Relaxed point defects in HfGe2 (Cmcm)

Each is one defect in a periodic cell, named by the atoms that it adds and removes. Nearby atoms may have rearranged, and its site needn't be the most stable one. Unless it was free, the lattice is the bulk crystal's, which may come from another functional.

One interstitial He atom (Ge36HeHf18), relaxed in r2SCAN with the lattice free:
55
Lattice="5.6966 -7.5571 0 0 15.1142 0 0 0 11.2597" pbc="T T T"
Ge 3.808 -3.774 0.932
Ge 1.906 -0.885 0.932
Hf 0.006 1.624 0.932
Hf 3.808 1.612 0.932
Ge 1.83 3.738 0.932
He 3.808 4.775 0.932
Ge 0.013 6.672 0.932
Ge 3.808 6.908 0.932
Hf 1.913 9.181 0.932
Ge 0.089 11.295 0.932
Hf 3.808 -1.606 2.809
Ge 1.907 0.885 2.81
Ge 0.008 3.792 2.82
Hf 1.904 5.951 2.82
Ge 0.012 8.442 2.81
Ge 3.808 8.528 2.847
Ge 1.911 11.349 2.82
Hf 0.015 13.508 2.82
Ge 3.808 3.734 2.9
Ge 3.808 -3.776 4.695
Ge 1.904 -0.899 4.683
Hf 0.014 1.617 4.697
Hf 3.808 1.589 4.699
Ge 1.905 3.768 4.695
Ge 0.016 6.658 4.683
Ge 3.808 6.676 4.681
Hf 1.906 9.175 4.697
Ge 0.014 11.325 4.695
Hf 3.808 -1.605 6.562
Ge 1.905 0.869 6.562
Ge 0.005 3.787 6.562
Ge 3.808 3.775 6.562
Hf 1.913 5.942 6.562
Ge 0.014 8.426 6.562
Ge 3.808 8.441 6.562
Ge 1.914 11.344 6.562
Hf 0.006 13.499 6.562
Ge 3.808 -3.776 8.429
Ge 1.904 -0.899 8.44
Hf 0.014 1.617 8.427
Hf 3.808 1.589 8.425
Ge 1.905 3.768 8.428
Ge 0.016 6.658 8.44
Ge 3.808 6.676 8.443
Hf 1.906 9.175 8.427
Ge 0.014 11.325 8.428
Ge 3.808 3.734 10.223
Hf 3.808 -1.606 10.315
Ge 1.907 0.885 10.313
Ge 0.008 3.792 10.303
Hf 1.904 5.951 10.303
Ge 0.012 8.442 10.313
Ge 3.808 8.528 10.276
Ge 1.911 11.349 10.303
Hf 0.015 13.508 10.303
